Relaxed structures: Ba(110) on Ta2C(01−12) (anti-CdI2 structure)

The metal film is strained to fit the substrate, and the learned potential PET-MAD placed it. DFT then relaxed the substrate's upper half and the film's two nearest planes, with the rest of the film rigid.

The strained film alone (24 Ba atoms), relaxed in r2SCAN+rVV10:
24
Lattice="0 7.2948 0 -15.5141 0 0 0 0 31.9779" pbc="T T F"
Ba -14.725 1.144 15.841
Ba -9.527 1.145 15.861
Ba -4.357 1.152 15.85
Ba -12.132 4.836 15.873
Ba -6.947 4.839 15.863
Ba -1.776 4.83 15.86
Ba -12.123 1.26 19.312
Ba -6.946 1.259 19.311
Ba -1.783 1.257 19.304
Ba -14.717 4.903 19.319
Ba -9.532 4.902 19.32
Ba -4.361 4.904 19.308
Ba -14.707 1.386 22.843
Ba -9.536 1.386 22.843
Ba -4.365 1.386 22.843
Ba -12.122 5.034 22.843
Ba -6.95 5.034 22.843
Ba -1.779 5.034 22.843
Ba -12.122 1.386 26.385
Ba -6.95 1.386 26.385
Ba -1.779 1.386 26.385
Ba -14.707 5.034 26.385
Ba -9.536 5.034 26.385
Ba -4.365 5.034 26.385

The substrate's slab alone (25 C and 50 Ta atoms), relaxed in r2SCAN+rVV10:
75
Lattice="0 7.2948 0 -15.5141 0 0 0 0 31.9779" pbc="T T F"
Ta -13.961 5.422 5.5
Ta -10.859 5.422 5.5
Ta -7.756 5.422 5.5
Ta -4.653 5.422 5.5
Ta -1.55 5.422 5.5
C -12.41 3.929 5.597
C -9.307 3.929 5.597
C -6.204 3.929 5.597
C -3.102 3.929 5.597
C 0.001 3.929 5.597
Ta -13.961 2.494 6.101
Ta -10.858 2.494 6.101
Ta -7.756 2.494 6.101
Ta -4.653 2.494 6.101
Ta -1.55 2.494 6.101
Ta -12.411 0.162 7.158
Ta -9.308 0.162 7.158
Ta -6.205 0.162 7.158
Ta -3.102 0.162 7.158
Ta 0.001 0.162 7.158
C -13.962 5.945 7.527
C -10.859 5.945 7.527
C -7.756 5.945 7.527
C -4.653 5.945 7.527
C -1.551 5.945 7.527
Ta -12.41 4.449 7.847
Ta -9.308 4.449 7.847
Ta -6.205 4.449 7.847
Ta -3.102 4.449 7.847
Ta 0.001 4.449 7.847
Ta -13.963 2.131 8.99
Ta -10.86 2.131 8.99
Ta -7.757 2.131 8.99
Ta -4.654 2.131 8.99
Ta -1.551 2.131 8.99
C -12.411 0.624 9.308
C -9.308 0.624 9.308
C -6.206 0.624 9.308
C -3.103 0.624 9.308
C 0 0.624 9.308
Ta -13.963 6.411 9.625
Ta -10.86 6.411 9.625
Ta -7.757 6.411 9.625
Ta -4.654 6.411 9.625
Ta -1.551 6.411 9.625
Ta -12.411 4.094 10.77
Ta -9.308 4.094 10.77
Ta -6.205 4.094 10.77
Ta -3.102 4.094 10.77
Ta 0.001 4.094 10.77
C -13.962 2.598 11.089
C -10.859 2.598 11.089
C -7.756 2.598 11.089
C -4.654 2.598 11.089
C -1.551 2.598 11.089
Ta -12.411 1.086 11.457
Ta -9.308 1.086 11.457
Ta -6.205 1.086 11.457
Ta -3.102 1.086 11.457
Ta 0 1.086 11.457
Ta -13.961 6.049 12.517
Ta -10.858 6.049 12.517
Ta -7.755 6.049 12.517
Ta -4.652 6.049 12.517
Ta -1.55 6.049 12.517
C -12.41 4.615 13.02
C -9.307 4.615 13.02
C -6.204 4.615 13.02
C -3.101 4.615 13.02
C 0.001 4.615 13.02
Ta -13.962 3.12 13.115
Ta -10.859 3.12 13.115
Ta -7.756 3.12 13.115
Ta -4.653 3.12 13.115
Ta -1.55 3.12 13.115

The strained film alone (24 Ba atoms), relaxed in r2SCAN+rVV10:
24
Lattice="0 7.2948 0 -15.5141 0 0 0 0 31.9779" pbc="T T F"
Ba -14.525 1.001 15.406
Ba -9.353 1.001 15.406
Ba -4.182 1.001 15.406
Ba -11.939 4.648 15.406
Ba -6.768 4.648 15.406
Ba -1.596 4.648 15.406
Ba -11.947 1.002 18.824
Ba -6.776 1.002 18.824
Ba -1.604 1.002 18.824
Ba -14.533 4.649 18.824
Ba -9.362 4.649 18.824
Ba -4.19 4.649 18.824
Ba -14.528 0.999 22.356
Ba -9.357 0.999 22.356
Ba -4.186 0.999 22.356
Ba -11.943 4.646 22.356
Ba -6.771 4.646 22.356
Ba -1.6 4.646 22.356
Ba -11.942 0.999 25.898
Ba -6.771 0.999 25.898
Ba -1.6 0.999 25.898
Ba -14.528 4.646 25.898
Ba -9.357 4.646 25.898
Ba -4.186 4.646 25.898
